Relaxed surfaces of AuOK (I4/mmm)

Miller indices refer to the conventional cell with roughly a = 9.8 Å, c = 5.4 Å. A slab's termination, or an adsorbate's site, needn't be the most stable one. Unless it was free, the lattice is the bulk crystal's, which may come from another functional.

A (110) slab (8 Au, 8 K and 8 O atoms), relaxed in r2SCAN:
24
Lattice="5.4978 0 0 2.7489 6.875 0 0 0 26.7268" pbc="T T F"
K 5.498 2.222 7.73
K 2.749 4.653 7.73
Au 2.749 0 7.81
O 2.749 2.025 7.894
O 5.498 4.85 7.894
Au 2.749 2.1 9.926
Au 5.498 4.775 9.926
Au 2.749 0 12.037
O 2.749 2.03 11.959
O 5.498 4.845 11.959
K 5.498 2.148 12.071
K 2.749 4.727 12.071
Au 0 0 14.69
K 2.749 2.148 14.656
K 5.498 4.727 14.656
O 5.498 2.03 14.768
O 2.749 4.845 14.768
Au 5.498 2.1 16.801
Au 2.749 4.775 16.801
O 5.498 2.025 18.832
O 2.749 4.85 18.832
Au 0 0 18.917
K 2.749 2.222 18.996
K 5.498 4.653 18.996

A (001) slab (16 Au, 16 K and 16 O atoms), relaxed in r2SCAN:
48
Lattice="9.7227 0 0 0 9.7227 0 0 0 23.8067" pbc="T T F"
Au 1.489 1.489 7.845
Au 8.234 1.489 7.845
K 4.861 1.688 7.802
K 1.688 4.861 7.802
K 8.035 4.861 7.802
K 4.861 8.035 7.802
Au 1.489 8.234 7.845
Au 8.234 8.234 7.845
O 2.871 0 7.855
O 6.852 0 7.855
O 0 2.871 7.855
O 0 6.852 7.855
O 4.861 1.987 10.472
Au 3.372 3.372 10.465
Au 6.351 3.372 10.465
O 1.987 4.861 10.472
O 7.736 4.861 10.472
Au 3.372 6.351 10.465
Au 6.351 6.351 10.465
O 4.861 7.736 10.472
K 2.996 0 10.57
K 6.726 0 10.57
K 0 2.996 10.57
K 0 6.726 10.57
K 4.861 1.865 13.237
K 1.865 4.861 13.237
K 7.858 4.861 13.237
K 4.861 7.858 13.237
O 2.874 0 13.335
O 6.849 0 13.335
Au 1.489 1.489 13.342
Au 8.233 1.489 13.342
O 0 2.874 13.335
O 0 6.849 13.335
Au 1.489 8.233 13.342
Au 8.233 8.233 13.342
K 3.174 0 16.004
K 6.549 0 16.004
O 4.861 1.991 15.952
K 0 3.174 16.004
Au 3.372 3.372 15.961
Au 6.35 3.372 15.961
O 1.991 4.861 15.952
O 7.732 4.861 15.952
Au 3.372 6.35 15.961
Au 6.35 6.35 15.961
K 0 6.549 16.004
O 4.861 7.732 15.952
